Relaxed structures: Pa-3 PtAs2(110) on Fd-3m ZnFe2O4(110)

1 cell of PtAs2(110) on 1 of ZnFe2O4(110), with [001] along [1-10]; the film is strained by −0.4% and −1.2% in the plane and +0.5% along its normal. The learned potential PET-MAD placed the film on the substrate, for up to three pairs of terminations. DFT then relaxed up to 6 Å on each side of the interface, with the rest of the substrate held and the rest of the film rigid, and the same atoms of each slab alone.

The interface (44 As, 32 Fe, 64 O, 22 Pt and 16 Zn atoms), relaxed in r2SCAN+rVV10:
178
Lattice="5.9218 0 0 0 8.4461 0 0 0 61.44" pbc="T T F"
O 1.482 0.347 6.912
Fe 1.484 2.044 7.318
O 1.481 3.943 7.267
Zn 1.483 7.439 8.273
O 0.075 2.313 8.634
O 2.887 2.312 8.636
O 2.994 6.181 8.576
O 5.892 6.183 8.576
Fe 0.138 4.343 8.662
Fe 2.823 4.342 8.664
Zn 4.442 1.291 8.893
O 4.442 4.304 9.745
Fe 4.442 6.396 9.802
O 1.48 4.085 10.027
O 1.481 0.14 10.123
Fe 1.48 2.103 10.097
O 4.442 8.334 10.119
Zn 4.441 3.189 11.441
O 3.123 6.45 11.446
O 5.76 6.45 11.447
O 0.105 1.994 11.486
O 2.855 1.993 11.486
Zn 1.48 5.397 11.515
Fe 0.014 8.406 11.468
Fe 2.947 8.405 11.467
O 1.481 0.09 12.79
O 4.441 8.356 12.79
Fe 1.481 2.111 12.908
Fe 4.441 6.335 12.908
O 1.481 4.133 13.027
O 4.441 4.313 13.027
Zn 4.441 1.056 14.389
O 0.118 2.201 14.389
O 2.842 2.201 14.389
Fe 0 4.223 14.389
Fe 2.961 4.223 14.389
O 3.079 6.245 14.389
O 5.803 6.245 14.389
Zn 1.481 7.39 14.389
O 1.481 4.133 15.751
O 4.441 4.313 15.751
Fe 1.481 2.111 15.869
Fe 4.441 6.335 15.869
O 1.481 0.09 15.988
O 4.441 8.356 15.988
Fe 0 0 17.35
Fe 2.961 0 17.35
O 0.118 2.022 17.35
O 2.842 2.022 17.35
Zn 4.441 3.167 17.35
Zn 1.481 5.279 17.35
O 3.079 6.424 17.35
O 5.803 6.424 17.35
O 1.481 0.09 18.712
O 4.441 8.356 18.712
Fe 1.481 2.111 18.83
Fe 4.441 6.335 18.83
O 1.481 4.133 18.949
O 4.441 4.313 18.949
Zn 4.441 1.056 20.311
O 0.118 2.201 20.311
O 2.842 2.201 20.311
Fe 0 4.223 20.311
Fe 2.961 4.223 20.311
O 3.079 6.245 20.311
O 5.803 6.245 20.311
Zn 1.481 7.39 20.311
O 1.481 4.133 21.672
O 4.441 4.313 21.672
Fe 1.481 2.111 21.791
Fe 4.441 6.335 21.791
O 1.481 0.09 21.91
O 4.441 8.356 21.91
Fe 0 0 23.271
Fe 2.961 0 23.271
O 0.118 2.022 23.271
O 2.842 2.022 23.271
Zn 4.441 3.167 23.271
Zn 1.481 5.279 23.271
O 3.079 6.424 23.271
O 5.803 6.424 23.271
O 1.481 0.09 24.633
O 4.441 8.356 24.633
Fe 1.481 2.111 24.752
Fe 4.441 6.335 24.752
O 1.481 4.133 24.87
O 4.441 4.313 24.87
Zn 4.436 1.115 26.171
O 0.131 2.206 26.224
O 2.829 2.208 26.222
Fe 2.961 4.2 26.207
Fe 5.92 4.2 26.218
O 3.062 6.242 26.21
O 5.816 6.248 26.211
Zn 1.484 7.41 26.238
O 1.488 4.139 27.579
O 4.435 4.344 27.569
Fe 4.435 6.36 27.629
O 4.424 8.346 27.732
Fe 1.489 2.163 27.833
O 1.5 0.014 27.898
Fe 5.851 0.103 29.024
O 0.066 1.979 29.083
O 2.889 1.952 29.089
Zn 4.432 3.1 29.086
Zn 1.484 5.311 29.092
O 5.806 6.404 29.135
Fe 3.025 0.113 29.193
O 3.006 6.506 29.179
Fe 4.395 6.083 30.42
O 4.604 8.279 30.42
O 4.048 4.288 30.583
As 1.052 4.208 31.337
As 2.274 0.072 32.087
Pt 4.775 3.608 32.388
As 0.886 6.516 32.424
Pt 4.51 7.591 32.414
As 2.447 3.449 33.212
As 5.375 1.435 33.337
Pt 1.692 1.283 34.333
As 3.967 6.479 34.433
As 5.372 4.51 34.533
Pt 1.707 5.503 34.52
As 3.996 1.287 35.348
As 1.03 7.651 35.566
As 1.039 2.377 36.535
Pt 4.68 7.627 36.546
Pt 4.671 3.368 36.583
As 2.402 4.354 36.59
As 2.402 7.611 37.548
As 5.361 5.502 37.697
As 5.362 0.302 38.685
Pt 1.716 1.277 38.687
As 3.99 2.257 38.687
Pt 1.715 5.502 38.689
As 3.991 5.501 39.679
As 1.033 3.39 39.828
As 2.398 0.144 40.82
Pt 4.677 3.389 40.818
As 1.028 6.635 40.819
Pt 4.675 7.615 40.817
As 2.402 3.388 41.81
As 5.361 1.279 41.96
As 5.362 4.526 42.948
Pt 1.716 5.5 42.949
As 3.99 6.481 42.949
Pt 1.715 1.279 42.951
As 3.991 1.278 43.941
As 1.033 7.613 44.09
As 1.028 2.412 45.081
Pt 4.675 3.392 45.08
As 2.398 4.367 45.082
Pt 4.677 7.612 45.081
As 2.402 7.611 46.072
As 5.361 5.502 46.222
As 5.362 0.302 47.21
Pt 1.716 1.277 47.211
As 3.99 2.257 47.211
Pt 1.715 5.502 47.213
As 3.991 5.501 48.204
As 1.033 3.39 48.352
As 1.028 6.671 49.309
Pt 4.674 7.643 49.322
As 2.385 0.193 49.375
Pt 4.672 3.368 49.355
As 2.386 3.356 50.334
As 5.338 1.268 50.584
As 5.393 4.531 51.449
Pt 1.701 5.509 51.37
As 3.963 6.448 51.353
Pt 1.714 1.293 51.584
As 3.974 1.208 52.643
As 0.995 7.558 52.746
Pt 4.732 3.402 53.44
As 2.483 4.452 53.509
Pt 4.538 7.401 53.467
As 1.014 2.455 53.757
As 2.461 6.747 54.594

The strained slab of Pa-3 PtAs2(110) alone (44 As and 22 Pt atoms), relaxed in r2SCAN+rVV10:
66
Lattice="5.9218 0 0 0 8.4461 0 0 0 38.4" pbc="T T F"
As 1.013 4.192 7.544
As 2.484 0.078 8.411
As 0.985 6.511 8.609
Pt 4.809 3.589 8.706
Pt 4.675 7.56 8.746
As 2.432 3.441 9.443
As 5.422 1.323 9.5
Pt 1.726 1.246 10.575
As 3.938 6.47 10.708
As 5.366 4.562 10.793
Pt 1.703 5.491 10.76
As 4.025 1.28 11.55
As 1.039 7.638 11.809
As 1.04 2.361 12.767
Pt 4.669 3.36 12.814
As 2.389 4.343 12.84
Pt 4.685 7.635 12.795
As 2.401 7.609 13.793
As 5.36 5.5 13.942
As 5.361 0.3 14.93
Pt 1.715 1.275 14.931
As 3.989 2.255 14.931
Pt 1.714 5.5 14.933
As 3.989 5.498 15.924
As 1.032 3.388 16.072
As 2.397 0.142 17.064
Pt 4.676 3.386 17.063
As 1.027 6.633 17.064
Pt 4.673 7.612 17.062
As 2.401 3.386 18.055
As 5.36 1.277 18.204
Pt 1.714 1.277 19.196
As 5.361 4.523 19.192
Pt 1.715 5.498 19.194
As 3.989 6.478 19.194
As 3.99 1.275 20.186
As 1.032 7.611 20.335
As 1.027 2.41 21.326
Pt 4.673 3.389 21.324
As 2.397 4.365 21.327
Pt 4.676 7.609 21.325
As 2.401 7.609 22.317
As 5.36 5.5 22.467
As 5.361 0.3 23.455
Pt 1.715 1.275 23.456
As 3.989 2.255 23.456
Pt 1.714 5.5 23.458
As 3.989 5.498 24.448
As 1.032 3.388 24.597
As 2.384 0.191 25.62
Pt 4.671 3.366 25.599
As 1.027 6.669 25.554
Pt 4.673 7.64 25.567
As 2.385 3.353 26.579
As 5.337 1.266 26.829
Pt 1.699 5.507 27.615
As 3.962 6.446 27.598
As 5.392 4.529 27.694
Pt 1.713 1.291 27.828
As 3.973 1.206 28.888
As 0.993 7.556 28.99
Pt 4.731 3.4 29.685
Pt 4.537 7.399 29.712
As 2.482 4.45 29.754
As 1.013 2.453 30.002
As 2.46 6.745 30.839
